Relaxed structures: amorphous Al64Ca36 oxide

A learned potential made each cell by melting and quenching, and DFT then relaxed it at 0 K.

A cell of the glass, with its volume free (Al28Ca16O58), relaxed in r2SCAN+rVV10:
102
Lattice="11.0745 0 0 0 11.0745 0 0 0 11.0745" pbc="T T T"
O 2.817 4.024 0.048
Al 6.103 7.409 0.245
O 0.145 2.937 0.265
O 10.013 0.389 0.43
Ca 1.286 9.534 0.387
O 4.59 8.434 0.754
O 5.104 0.071 0.854
O 1.656 0.737 0.946
Ca 9.229 9.033 0.865
O 0.566 5.611 0.985
Al 3.222 7.293 1.094
O 7.647 1.666 1.354
Al 3.621 3.976 1.598
Al 5.929 1.341 1.685
O 5.001 2.874 1.794
Ca 7.327 4.34 1.84
O 3.952 5.799 1.783
O 6.491 6.639 1.812
O 2.198 8.214 2.189
Ca 0.148 3.449 2.501
Al 10.739 6.065 2.46
Al 1.558 0.439 2.649
O 0.402 10.149 2.555
O 9.412 4.95 2.667
O 10.343 7.716 2.742
O 8.167 9.897 2.681
Ca 9.679 0.47 2.778
Ca 4.419 9.843 2.807
O 2.554 3.629 2.898
Al 5.121 6.253 3.127
O 5.906 0.586 3.326
Al 0.783 8.583 3.264
O 0.555 1.563 3.539
Ca 7.832 7.667 3.528
O 2.947 0.234 3.634
O 6.03 4.85 3.697
O 0.712 5.461 3.774
O 5.262 7.89 3.853
Al 7.266 10.733 3.942
Ca 4.21 2.128 4.069
Al 2.262 4.763 4.229
O 3.669 5.775 4.576
O 8.481 0.675 4.726
O 1.098 8.669 4.938
O 7.139 9.347 5.059
Al 0.757 2.199 5.201
O 10.259 2.918 5.176
Al 6.829 4.848 5.231
Ca 9.766 5.086 5.153
O 1.997 3.446 5.41
O 7.828 6.285 5.404
Al 5.546 8.681 5.436
O 7.768 3.457 5.557
O 4.623 10.139 5.643
Al 8.802 2.105 5.691
Ca 2.306 10.38 5.799
O 5.028 1.982 6.097
Al 4.269 6.091 6.236
O 0.762 0.977 6.445
O 5.575 4.861 6.507
Ca 8.509 10.123 6.634
O 5.231 7.511 6.674
Al 5.001 0.356 6.844
Ca 1.071 7.491 6.783
O 10.903 5.69 6.931
O 9.184 1.28 7.329
Al 5.322 3.229 7.273
O 2.906 6.252 7.288
O 6.689 0.253 7.387
Ca 2.078 4.175 7.6
O 3.477 0.407 7.704
Ca 7.221 6.671 7.809
O 1.861 9.28 7.829
Al 10.939 1.52 7.867
O 7.981 8.689 8.127
O 0.058 3.198 8.181
O 6.745 2.876 8.31
O 4.019 3.612 8.308
Al 10.419 4.801 8.321
Al 7.666 1.306 8.439
O 8.732 5.004 8.669
Ca 3.813 7.931 8.73
Al 2.283 10.742 8.704
O 0.749 0.682 9.24
O 5.399 9.557 9.326
Al 7.132 9.462 9.424
Al 7.805 3.781 9.486
O 0.579 5.332 9.563
O 8.718 2.3 9.744
O 7.751 0.035 9.796
O 5.514 6.676 9.819
Ca 4.802 4.582 10.054
O 2.945 10.121 10.197
Al 0.698 6.767 10.627
O 2.39 7.207 10.643
O 10.801 8.138 10.728
O 6.871 4.286 10.805
Al 4.573 10.009 10.769
Al 0.411 1.263 10.935
Al 1.121 4.282 10.917
O 7.378 8.534 10.922
Al 8.487 1.113 10.997
